Relaxed point defects in Ga2SiTe (P-4m2)

Each is one defect in a periodic cell, named by the atoms that it adds and removes. Nearby atoms may have rearranged, and its site needn't be the most stable one. Unless it was free, the lattice is the bulk crystal's, which may come from another functional.

One interstitial Si atom (Ga24Si13Te12, charge +2), relaxed in r2SCAN:
49
Lattice="-4.1809 -8.3617 -5.8913 4.1809 -8.3617 5.8913 -8.3617 4.1809 5.8913" pbc="T T T"
Si -4.187 -8.329 -5.85
Te -2.082 -6.25 -2.918
Te -6.27 -6.233 -2.893
Ga -2.09 -12.491 -1.185
Ga -2.114 -8.319 -1.153
Ga -2.166 -4.205 -1.184
Ga -6.266 -4.117 -1.174
Ga -6.26 -8.304 -1.14
Si -4.164 -12.458 0.016
Si 0.001 -8.324 0.002
Si -0.001 -4.128 0.01
Si -8.343 -8.319 0.06
Si -4.182 -8.308 0.057
Si -8.335 -4.134 0.06
Si -4.202 -4.14 0.068
Ga -4.178 -10.395 1.238
Ga -0.096 -10.416 1.171
Ga -8.351 -6.225 1.223
Ga -4.189 -6.227 1.247
Ga -8.362 -2.037 1.219
Ga -4.167 -2.045 1.234
Ga -0.015 -14.527 1.293
Ga -0.027 -6.281 1.267
Ga -0.017 -2.061 1.448
Te 2.042 -10.421 2.931
Te -6.287 -10.405 2.971
Te -2.096 -10.4 2.978
Te -10.411 -6.222 3
Te -6.278 -6.233 2.978
Te -2.098 -6.215 2.988
Te 2.084 -6.207 2.958
Te -6.278 -2.079 2.961
Te -2.13 -2.047 3.039
Ga -6.204 -12.443 4.705
Ga -6.262 -8.318 4.698
Ga -2.086 -8.316 4.706
Ga 2.02 -8.271 4.692
Ga -6.267 -4.157 4.702
Ga -2.081 -4.158 4.743
Ga -6.197 -0.022 4.681
Si -8.352 2.158 4.679
Si -8.352 -8.327 5.89
Si -4.178 -8.339 5.89
Si -0.02 -8.316 5.945
Si -4.184 -4.124 5.904
Ga -4.171 -6.234 7.024
Ga 0.112 -6.196 7.038
Ga -4.181 -2.056 7.115
Te -2.02 -6.233 8.807

One interstitial Si atom (Ga24Si13Te12, charge -2), loosely relaxed in r2SCAN:
49
Lattice="-4.1809 -8.3617 -5.8913 4.1809 -8.3617 5.8913 -8.3617 4.1809 5.8913" pbc="T T T"
Si -4.128 -8.287 -5.735
Te -6.447 -6.384 -3.061
Te -2.073 -10.509 -2.821
Si -2.879 -6.128 -2.324
Ga -6.116 -4.309 -1.391
Ga -6.34 -8.381 -1.23
Ga -2.034 -4.231 -1.207
Ga -2.108 -12.588 -1.123
Ga -2.279 -8.193 -1.075
Si -8.139 -4.213 -0.192
Si -8.384 -8.33 0.031
Si -0.088 -8.283 -0.015
Si -4.143 -4.174 -0.01
Si 0.01 -4.096 0.029
Si -0.01 -12.562 0.103
Si -4.332 -8.466 0.098
Ga -7.8 -1.981 0.788
Ga -0.018 -10.389 1.157
Ga -4.245 -6.287 1.152
Ga -8.316 -6.223 1.198
Ga 0.037 -6.2 1.172
Ga -4.19 -2.102 1.175
Ga -4.336 -10.538 1.262
Ga 0.079 -2.057 1.278
Ga 0.094 -14.589 1.463
Te -9.577 -3.152 2.147
Te -2.134 -10.463 2.882
Te -2.087 -6.22 2.855
Te -2.08 -2.097 2.932
Te 2.065 -10.448 2.981
Te 2.079 -6.283 3.002
Te -6.27 -6.218 2.987
Te -6.154 -1.96 2.968
Te -6.363 -10.452 3.05
Ga -2.062 -8.305 4.564
Ga -6.31 -8.338 4.745
Ga -2.148 -4.174 4.665
Ga -6.356 -4.083 4.672
Ga -6.287 0.085 4.726
Ga -6.226 -12.511 4.833
Ga 2.166 -8.377 4.756
Si -0.012 -8.389 5.843
Si -4.128 -8.217 5.787
Si -0.073 -4.24 5.906
Si -4.245 -4.129 5.885
Ga -0.163 -6.332 7.07
Ga -4.242 -6.208 7.104
Ga -4.227 -2.056 7.115
Te -2.179 -6.222 8.856

One interstitial Si atom (Ga24Si13Te12, charge +1, atomic moments summing to 0.4 μB), loosely relaxed in r2SCAN:
49
Lattice="-4.1809 -8.3617 -5.8913 4.1809 -8.3617 5.8913 -8.3617 4.1809 5.8913" pbc="T T T"
Te -6.278 -6.227 -2.911
Te -2.08 -6.237 -2.928
Ga -2.084 -12.503 -1.204
Ga -2.108 -8.301 -1.173
Ga -2.15 -4.186 -1.169
Ga -6.273 -4.127 -1.186
Ga -6.272 -8.289 -1.147
Si -4.152 -12.479 0.004
Si -4.179 -8.307 0.038
Si -0.003 -8.332 0
Si -0.019 -4.173 0.046
Si -8.342 -4.123 0.039
Si 0.006 -16.638 0.054
Si -8.357 -8.308 0.052
Si -4.205 -4.142 0.051
Ga -4.16 -10.403 1.206
Ga -0.043 -10.416 1.179
Ga -8.352 -6.212 1.202
Ga -4.185 -6.227 1.238
Ga -4.19 -2.054 1.215
Ga -8.357 -2.038 1.217
Ga -0.006 -14.509 1.284
Ga -0.013 -6.304 1.284
Ga -0.027 -2.045 1.462
Te -6.263 -10.397 2.942
Te 2.058 -10.43 2.915
Te -2.079 -10.412 2.958
Te -10.409 -6.217 2.997
Te -6.277 -6.226 2.975
Te -2.099 -6.233 2.997
Te 2.095 -6.232 2.96
Te -6.281 -2.054 2.971
Te -2.145 -2.049 3.037
Ga -6.23 -12.433 4.713
Ga -6.258 -8.322 4.689
Ga -2.085 -8.348 4.708
Ga 2.052 -8.32 4.722
Ga -2.083 -4.161 4.749
Ga -6.269 -4.143 4.702
Ga -6.24 0.02 4.714
Si -8.375 2.142 4.849
Si -8.352 -8.312 5.879
Si -4.174 -8.338 5.889
Si -0.009 -8.336 5.928
Si -4.185 -4.127 5.907
Ga -4.164 -6.235 7.036
Ga 0.064 -6.218 7.035
Ga -4.18 -2.047 7.106
Te -2.034 -6.213 8.804

One interstitial Si atom (Ga24Si13Te12, charge -1, atomic moments summing to 0.5 μB), loosely relaxed in r2SCAN:
49
Lattice="-4.1809 -8.3617 -5.8913 4.1809 -8.3617 5.8913 -8.3617 4.1809 5.8913" pbc="T T T"
Si -4.136 -8.294 -5.754
Te -6.492 -6.302 -3.01
Te -2.078 -10.597 -2.841
Si -2.905 -6.142 -2.372
Ga -6.337 -8.348 -1.251
Ga -6.162 -4.208 -1.331
Ga -2.08 -4.258 -1.17
Ga -2.1 -12.648 -1.128
Ga -2.162 -8.29 -1.116
Si -8.225 -4.196 -0.155
Si -8.381 -8.348 0.012
Si -4.284 -8.346 0.013
Si -0.03 -8.318 0.017
Si -4.172 -4.113 0.028
Si -0.004 -4.135 0.02
Si -0.014 -12.586 0.104
Ga -7.854 -1.955 0.891
Ga -4.269 -10.458 1.184
Ga 0.007 -10.427 1.178
Ga -8.325 -6.255 1.189
Ga -4.247 -6.227 1.178
Ga 0.038 -6.223 1.192
Ga 0.08 -2.074 1.241
Ga -4.159 -2.039 1.199
Ga -0.004 -14.605 1.468
Te -9.564 -3.274 2.242
Te -2.124 -10.424 2.88
Te -2.092 -6.206 2.87
Te -2.059 -2.069 2.924
Te 2.065 -10.492 2.992
Te -6.316 -10.442 2.978
Te 2.094 -6.324 2.991
Te -6.287 -6.248 2.989
Te -6.137 -1.979 2.974
Ga -2.058 -8.288 4.574
Ga -6.311 -8.378 4.738
Ga -2.138 -4.155 4.66
Ga -6.322 -4.112 4.669
Ga -6.295 0.071 4.721
Ga -6.262 -12.498 4.761
Ga 2.159 -8.391 4.755
Si -0.007 -8.342 5.85
Si -4.134 -8.226 5.791
Si -0.063 -4.196 5.887
Si -4.227 -4.139 5.885
Ga -0.169 -6.275 7.071
Ga -4.248 -6.217 7.11
Ga -4.216 -2.066 7.102
Te -2.19 -6.23 8.857

One interstitial Ga atom (Ga25Si12Te12, charge +3), loosely relaxed in r2SCAN:
49
Lattice="-4.1809 -8.3617 -5.8913 4.1809 -8.3617 5.8913 -8.3617 4.1809 5.8913" pbc="T T T"
Te -6.274 -6.292 -2.941
Te -2.105 -10.573 -2.82
Ga -6.182 -4.215 -1.259
Ga -6.267 -8.348 -1.188
Ga -2.092 -12.715 -1.077
Ga -2.08 -8.414 -1.075
Ga -2.109 -4.104 -1.073
Si -8.374 -4.118 -0.1
Si -4.198 -8.361 0.025
Si 0.029 -8.349 0.051
Si -4.199 -4.21 0.082
Ga -8.281 -1.986 1.121
Ga -0.03 -14.57 1.191
Ga -4.149 -10.457 1.184
Ga -0.023 -10.443 1.247
Ga -8.342 -6.309 1.219
Ga -0.042 -2.121 1.241
Ga -4.178 -6.299 1.251
Ga 0.008 -6.263 1.255
Ga -10.417 -4.276 1.326
Ga -4.184 -2.09 1.254
Te -6.281 -10.376 2.862
Te -6.29 -6.226 2.949
Te -10.415 -2.131 2.941
Te -2.111 -10.454 2.974
Te 2.087 -10.517 2.972
Te -2.083 -6.263 2.959
Te -6.289 -2.087 2.954
Te -2.101 -2.075 2.98
Ga -6.265 -12.482 4.441
Ga -6.287 0.039 4.637
Ga 2.023 -8.437 4.659
Ga -6.269 -8.337 4.65
Ga -2.055 -8.339 4.676
Ga -6.28 -4.16 4.698
Ga -2.094 -4.185 4.696
Si -8.322 -12.503 5.836
Si -4.166 -8.28 5.823
Si -4.214 0.008 5.837
Si -0.003 -8.383 5.944
Si -8.326 -8.326 5.892
Si -0.028 -4.198 5.921
Si -4.192 -4.142 5.874
Si -8.335 -0.023 5.895
Ga -0.002 -6.274 7.103
Ga -4.214 -6.223 7.062
Ga -4.214 -2.055 7.071
Te -2.119 -6.278 8.787
Te -6.239 -2.153 8.875

One interstitial Ga atom (Ga25Si12Te12, charge +2, atomic moments summing to 0.6 μB), loosely relaxed in r2SCAN:
49
Lattice="-4.1809 -8.3617 -5.8913 4.1809 -8.3617 5.8913 -8.3617 4.1809 5.8913" pbc="T T T"
Te -6.282 -6.284 -2.935
Te -2.075 -6.216 -2.885
Te -2.085 -10.561 -2.845
Ga -6.198 -4.179 -1.257
Ga -6.265 -8.362 -1.196
Ga -2.096 -12.697 -1.086
Ga -2.08 -8.38 -1.105
Ga -2.103 -4.083 -1.091
Si -8.364 -4.149 -0.077
Si -4.193 -8.363 0.02
Si -4.198 -4.188 0.068
Ga -0.031 -14.588 1.208
Ga -4.162 -10.459 1.181
Ga 0.001 -10.45 1.221
Ga -8.307 -6.308 1.187
Ga -4.175 -6.29 1.229
Ga 0.001 -6.272 1.232
Ga -4.2 -2.087 1.237
Ga -0.043 -2.125 1.226
Ga -8.311 -2.01 1.163
Ga -10.423 -4.229 1.366
Te -6.28 -10.399 2.88
Te -2.096 -10.444 2.945
Te 2.098 -10.471 2.967
Te -2.084 -6.265 2.955
Te 2.107 -6.299 2.968
Te -6.272 -6.249 2.953
Te -6.292 -2.082 2.962
Te -2.106 -2.085 2.968
Ga -6.268 -12.515 4.47
Ga -6.269 -8.358 4.661
Ga -2.065 -8.351 4.672
Ga 2.039 -8.393 4.662
Ga -6.275 -4.167 4.69
Ga -2.094 -4.189 4.692
Ga -6.284 0.02 4.67
Si -8.336 -12.531 5.846
Si -4.172 -8.312 5.84
Si -0.005 -8.375 5.925
Si -8.334 -8.345 5.896
Si -8.334 -4.176 5.926
Si -4.19 -4.159 5.878
Si -0.026 -4.2 5.921
Si -8.344 -0.013 5.911
Si -4.196 -0.005 5.854
Ga -0.009 -6.284 7.101
Ga -4.208 -6.244 7.059
Ga -4.206 -2.077 7.066
Te -2.12 -6.303 8.794

Ga in place of one Te atom (Ga25Si12Te11, charge -1, atomic moments summing to 1.1 μB), loosely relaxed in r2SCAN:
48
Lattice="-4.1809 -8.3617 -5.8913 4.1809 -8.3617 5.8913 -8.3617 4.1809 5.8913" pbc="T T T"
Te -2.108 -10.421 -2.96
Te -6.299 -6.26 -2.953
Ga -2.127 -6.276 -2.965
Ga -2.088 -8.224 -1.325
Ga -2.083 -4.338 -1.315
Ga -2.086 -12.538 -1.196
Ga -6.275 -8.344 -1.205
Ga -6.29 -4.175 -1.164
Si -0.025 -16.667 0.034
Si -0.025 -12.594 0.031
Si -0.047 -8.358 -0.028
Si -4.157 -8.343 -0.044
Si -4.155 -4.192 -0.034
Si -0.036 -4.184 -0.029
Si -8.378 -4.129 0.055
Ga -0.015 -10.469 1.163
Ga -4.183 -10.437 1.172
Ga -8.379 -6.262 1.192
Ga -4.201 -6.271 1.186
Ga -0.008 -6.271 1.18
Ga -4.162 -2.101 1.183
Ga -0.003 -2.075 1.156
Ga 0.143 -14.629 1.393
Ga -8.518 -2.088 1.401
Te -2.105 -10.452 2.945
Te 2.059 -10.496 2.945
Te -6.271 -10.445 2.948
Te 2.075 -6.272 2.938
Te -6.261 -2.1 2.927
Te -2.077 -2.09 2.941
Te -6.28 -6.279 2.959
Te -2.11 -6.284 2.957
Ga -6.289 -12.532 4.735
Ga -6.286 -8.369 4.732
Ga -2.118 -8.381 4.718
Ga 2.093 -8.372 4.694
Ga -6.29 -4.166 4.698
Ga -2.103 -4.182 4.686
Ga -6.285 -0.018 4.695
Si -0.007 -8.362 5.892
Si -4.192 -4.181 5.896
Si -0.008 -4.18 5.885
Si -4.186 0.002 5.888
Si -4.201 -8.406 5.953
Ga -4.207 -6.28 7.093
Ga -0.019 -6.269 7.106
Ga -4.188 -2.088 7.093
Te -2.117 -6.263 8.861

Ga in place of one Te atom (Ga25Si12Te11, charge -2, atomic moments summing to 0.6 μB), relaxed in r2SCAN:
48
Lattice="-4.1809 -8.3617 -5.8913 4.1809 -8.3617 5.8913 -8.3617 4.1809 5.8913" pbc="T T T"
Te -6.262 -6.282 -2.97
Te -2.101 -10.375 -2.945
Ga -2.093 -8.12 -1.298
Ga -2.088 -4.413 -1.292
Ga -2.072 -12.509 -1.219
Ga -6.26 -8.343 -1.197
Ga -6.278 -4.198 -1.189
Si -0.009 -16.671 0.008
Si -0.018 -12.604 0.014
Si -4.146 -8.355 -0.021
Si -0.041 -8.364 -0.023
Si -8.359 -8.349 0.003
Si -4.151 -4.183 -0.03
Si -0.028 -4.177 -0.031
Si -8.345 -4.118 0.029
Ga 0.006 -10.474 1.15
Ga -4.179 -10.444 1.18
Ga -4.204 -6.266 1.185
Ga 0.022 -6.269 1.168
Ga -8.382 -6.235 1.189
Ga -4.196 -2.097 1.19
Ga 0.016 -2.07 1.156
Ga 0.203 -14.636 1.367
Ga -8.576 -2.08 1.372
Te -2.088 -10.46 2.932
Te 2.076 -10.54 2.941
Te -2.083 -6.259 2.933
Te 2.089 -6.273 2.943
Ga -10.459 -2.098 2.909
Te -6.282 -2.086 2.927
Te -2.081 -2.081 2.932
Te -6.267 -10.46 2.952
Te -6.283 -6.271 2.961
Ga -6.263 -12.559 4.723
Ga -6.273 -8.361 4.723
Ga -2.11 -8.363 4.68
Ga 2.112 -8.406 4.673
Ga -6.288 -4.153 4.696
Ga -2.092 -4.173 4.679
Ga -6.277 -0.014 4.69
Si -4.168 -8.42 5.911
Si 0.004 -8.372 5.861
Si -4.184 -4.185 5.892
Si 0.008 -4.183 5.877
Ga -4.204 -6.303 7.071
Ga 0.024 -6.283 7.085
Ga -4.177 -2.087 7.09
Te -2.094 -6.273 8.828

Te in place of one Si atom (Ga48Si23Te25, charge +2), relaxed in r2SCAN:
96
Lattice="8.3617 0 -11.7826 4.1809 12.5426 -5.8913 8.3617 4.1809 11.7826" pbc="T T T"
Ga 10.452 8.34 -12.964
Ga 14.621 12.549 -12.939
Ga 10.464 12.55 -12.936
Si 12.537 8.36 -11.78
Si 12.542 12.539 -11.75
Ga 8.365 6.306 -10.556
Ga 12.533 6.279 -10.573
Ga 12.537 10.443 -10.567
Ga 8.39 10.451 -10.6
Ga 16.685 14.635 -10.601
Ga 8.357 2.364 -10.391
Te 10.478 2.103 -8.81
Te 10.447 6.275 -8.836
Te 10.446 10.461 -8.836
Te 14.625 10.455 -8.835
Ga 6.551 12.547 -7.291
Ga 6.273 4.213 -7.068
Ga 10.448 4.22 -7.067
Ga 6.306 8.353 -7.09
Ga 10.459 8.371 -7.104
Ga 14.628 8.368 -7.097
Ga 10.491 12.55 -7.107
Ga 14.632 12.546 -7.103
Si 8.359 4.182 -5.883
Si 12.547 4.183 -5.896
Si 8.38 8.347 -5.893
Si 12.539 8.366 -5.903
Te 4.185 12.538 -5.894
Si 12.558 12.541 -5.891
Si 16.714 12.526 -5.897
Si 8.435 12.538 -5.837
Ga 4.209 2.089 -4.706
Ga 8.352 2.099 -4.68
Ga 4.191 6.236 -4.666
Ga 8.348 6.269 -4.679
Ga 12.508 6.279 -4.71
Ga 8.383 10.423 -4.684
Ga 16.713 10.446 -4.683
Ga 12.535 10.452 -4.696
Ga 12.531 14.635 -4.697
Ga 16.703 14.604 -4.691
Ga 4.178 10.17 -4.498
Te 14.63 6.314 -2.978
Te 14.624 14.639 -2.952
Te 6.268 2.099 -2.943
Te 10.44 2.098 -2.944
Te 6.264 6.278 -2.939
Te 10.441 6.279 -2.946
Te 6.293 10.455 -2.916
Te 10.454 10.451 -2.942
Te 14.623 10.458 -2.949
Te 18.78 14.64 -2.914
Ga 14.361 4.19 -1.398
Ga 2.119 4.203 -1.2
Ga 6.271 4.189 -1.207
Ga 10.413 4.19 -1.215
Ga 6.271 8.342 -1.17
Ga 10.438 8.363 -1.201
Ga 14.605 8.393 -1.2
Ga 10.447 12.55 -1.208
Ga 14.632 12.55 -1.209
Si 16.723 8.433 -0.057
Si 4.19 4.195 -0.003
Si 8.344 4.181 0.002
Si 8.362 8.355 0.01
Si 12.527 8.372 -0.003
Si 8.365 12.535 -0.003
Si 12.541 12.529 -0.017
Si 16.717 12.543 -0.012
Si 12.471 4.179 0.051
Ga 12.543 14.639 1.145
Ga 4.2 2.12 1.198
Ga 8.348 6.269 1.206
Ga 12.518 6.298 1.201
Ga 8.344 10.45 1.205
Ga 12.532 10.459 1.209
Te 6.267 2.099 2.948
Te 6.258 6.284 2.941
Te 10.448 6.28 2.943
Te 10.441 10.454 2.94
Te 14.63 10.454 2.944
Te 10.45 14.605 2.912
Te 14.629 14.607 2.91
Te 14.597 6.28 2.976
Ga 6.262 4.201 4.673
Ga 10.457 4.19 4.67
Ga 10.451 8.369 4.686
Ga 10.428 12.524 4.689
Si 12.547 12.463 5.829
Si 8.36 4.179 5.851
Si 12.532 4.177 5.884
Si 8.359 8.37 5.877
Si 12.538 8.353 5.881
Ga 8.361 6.265 7.038
Te 10.448 6.306 8.803
Te 10.451 10.455 8.831

Si in place of one Te atom (Ga48Si25Te23, charge -2), relaxed in r2SCAN:
96
Lattice="8.3617 0 -11.7826 4.1809 12.5426 -5.8913 8.3617 4.1809 11.7826" pbc="T T T"
Te 10.454 10.471 -14.73
Ga 14.629 12.796 -13.177
Ga 10.448 8.377 -12.984
Ga 10.479 12.575 -12.958
Si 12.547 8.354 -11.792
Si 8.367 12.538 -11.783
Si 12.61 12.542 -11.829
Si 8.368 0.062 -11.737
Si 8.37 4.109 -11.737
Ga 8.382 6.242 -10.599
Ga 12.516 6.247 -10.608
Ga 8.354 10.449 -10.576
Ga 12.543 10.469 -10.617
Ga 16.732 14.63 -10.623
Ga 8.602 2.088 -10.386
Te 6.3 2.092 -8.837
Si 10.452 2.09 -8.845
Te 10.451 6.241 -8.838
Te 6.275 6.262 -8.836
Te 6.264 10.46 -8.827
Te 10.45 10.464 -8.84
Te 14.624 10.465 -8.839
Ga 10.458 3.941 -7.296
Ga 6.301 4.159 -7.07
Ga 10.451 8.342 -7.121
Ga 6.274 8.358 -7.092
Ga 14.628 8.362 -7.097
Ga 10.421 12.558 -7.071
Ga 14.626 12.562 -7.091
Ga 6.274 12.547 -7.045
Si 4.19 4.178 -5.894
Si 8.435 4.165 -5.946
Si 12.48 4.168 -5.944
Si 12.535 8.349 -5.897
Si 4.18 8.366 -5.891
Si 8.37 8.36 -5.898
Si 12.532 12.54 -5.892
Si 16.722 12.54 -5.895
Si 8.359 12.604 -5.844
Ga 4.166 2.09 -4.68
Ga 8.363 2.087 -4.726
Ga 8.366 6.243 -4.73
Ga 12.533 6.238 -4.715
Ga 4.178 6.274 -4.688
Ga 12.525 10.447 -4.688
Ga 4.205 10.477 -4.706
Ga 8.335 10.471 -4.71
Ga 16.715 10.453 -4.683
Ga 12.506 14.632 -4.674
Ga 16.723 14.635 -4.683
Te 6.269 2.097 -2.951
Te 10.458 2.097 -2.954
Te 6.273 6.272 -2.951
Te 2.085 2.096 -2.929
Te 10.443 6.266 -2.95
Te 14.628 6.273 -2.944
Te 14.622 10.448 -2.938
Te 6.269 10.492 -2.941
Te 10.437 10.467 -2.937
Te 18.808 10.456 -2.941
Te 14.622 14.643 -2.943
Ga 2.093 4.188 -1.156
Ga 6.245 4.178 -1.184
Ga 10.45 4.176 -1.194
Ga 14.663 4.198 -1.171
Ga 14.66 8.347 -1.164
Ga 6.266 8.396 -1.23
Ga 10.453 8.366 -1.2
Ga 14.627 12.548 -1.194
Ga 10.424 12.575 -1.178
Si 8.292 12.544 -0.052
Si 4.18 4.111 0.039
Si 8.353 4.176 -0.001
Si 12.548 4.182 -0.001
Si 8.353 8.364 -0.01
Si 12.545 8.351 0.005
Si 12.531 12.538 0
Si 16.718 12.532 0.002
Ga 8.346 6.275 1.202
Ga 12.576 6.266 1.229
Ga 12.545 10.45 1.209
Ga 8.346 10.477 1.172
Ga 12.535 14.631 1.21
Ga 3.939 2.093 1.394
Te 6.242 2.092 2.939
Te 6.256 6.264 2.946
Te 10.447 6.273 2.948
Te 10.442 10.458 2.944
Te 10.443 14.649 2.947
Ga 6.247 4.159 4.707
Ga 10.448 4.187 4.707
Ga 10.456 8.369 4.698
Ga 10.456 12.555 4.688
Si 8.349 4.178 5.893
Si 8.357 8.357 5.892
Ga 8.366 6.268 7.108

Ga in place of one Si atom (Ga49Si23Te24, charge -1), relaxed in r2SCAN:
96
Lattice="8.3617 0 -11.7826 4.1809 12.5426 -5.8913 8.3617 4.1809 11.7826" pbc="T T T"
Ga 10.443 8.367 -12.98
Ga 10.451 12.547 -12.996
Ga 14.635 12.543 -13.002
Si 8.361 4.198 -11.763
Si 8.362 8.364 -11.783
Si 12.544 8.356 -11.79
Si 8.369 12.536 -11.786
Si 12.545 12.539 -11.798
Ga 8.357 2.088 -10.595
Ga 8.351 6.289 -10.585
Ga 12.531 6.269 -10.583
Ga 8.344 10.451 -10.585
Ga 12.535 10.453 -10.589
Ga 16.73 14.622 -10.589
Te 6.263 2.108 -8.827
Te 10.456 2.109 -8.826
Te 10.446 6.278 -8.834
Te 6.28 10.455 -8.844
Te 10.446 10.463 -8.842
Te 14.63 10.458 -8.84
Ga 6.267 4.183 -7.091
Ga 10.468 4.181 -7.085
Ga 6.267 8.37 -7.092
Ga 10.449 8.374 -7.096
Ga 14.636 8.369 -7.088
Ga 6.279 12.551 -7.073
Ga 10.489 12.552 -7.083
Ga 14.663 12.55 -7.09
Si 4.186 4.166 -5.897
Si 8.366 4.18 -5.899
Si 12.55 4.185 -5.881
Si 4.19 8.335 -5.876
Si 8.361 8.363 -5.895
Si 12.538 8.364 -5.903
Ga 4.184 12.534 -5.893
Si 8.394 12.538 -5.915
Si 12.575 12.541 -5.895
Si 16.747 12.543 -5.894
Ga 4.17 2.086 -4.698
Ga 8.359 2.089 -4.696
Ga 4.171 6.247 -4.7
Ga 8.358 6.273 -4.691
Ga 12.554 6.284 -4.686
Ga 4.173 10.445 -4.702
Ga 8.356 10.461 -4.692
Ga 12.545 10.454 -4.691
Ga 16.725 10.453 -4.693
Ga 12.538 14.631 -4.685
Ga 16.722 14.639 -4.69
Te 2.104 2.103 -2.957
Te 14.618 6.283 -2.95
Te 6.269 2.096 -2.949
Te 10.452 2.093 -2.949
Te 6.264 6.273 -2.946
Te 10.45 6.276 -2.944
Te 6.273 10.437 -2.938
Te 10.453 10.453 -2.947
Te 14.633 10.46 -2.946
Te 18.81 10.453 -2.943
Te 14.626 14.64 -2.944
Te 18.801 14.621 -2.932
Ga 2.074 4.182 -1.198
Ga 6.252 4.184 -1.196
Ga 10.425 4.182 -1.189
Ga 14.631 4.182 -1.181
Ga 6.282 8.371 -1.196
Ga 10.459 8.365 -1.194
Ga 14.646 8.365 -1.195
Ga 10.454 12.543 -1.196
Ga 14.633 12.55 -1.197
Si 4.165 4.172 0
Si 8.337 4.174 -0.001
Si 12.516 4.174 -0.022
Si 8.368 8.348 0.005
Si 12.55 8.351 -0.001
Si 8.354 12.533 -0.013
Si 12.543 12.54 0.001
Ga 4.172 2.078 1.199
Ga 8.36 6.264 1.211
Ga 12.545 6.256 1.201
Ga 8.36 10.449 1.198
Ga 12.535 10.447 1.2
Ga 12.539 14.63 1.216
Te 6.266 2.092 2.948
Te 6.262 6.275 2.949
Te 10.448 6.269 2.948
Te 10.445 10.456 2.947
Te 14.624 10.457 2.945
Te 10.432 14.633 2.935
Ga 6.277 4.183 4.701
Ga 10.455 4.184 4.702
Ga 10.455 8.364 4.694
Ga 10.478 12.552 4.692
Si 8.365 4.177 5.901
Si 8.364 8.355 5.891
Ga 8.36 6.272 7.109
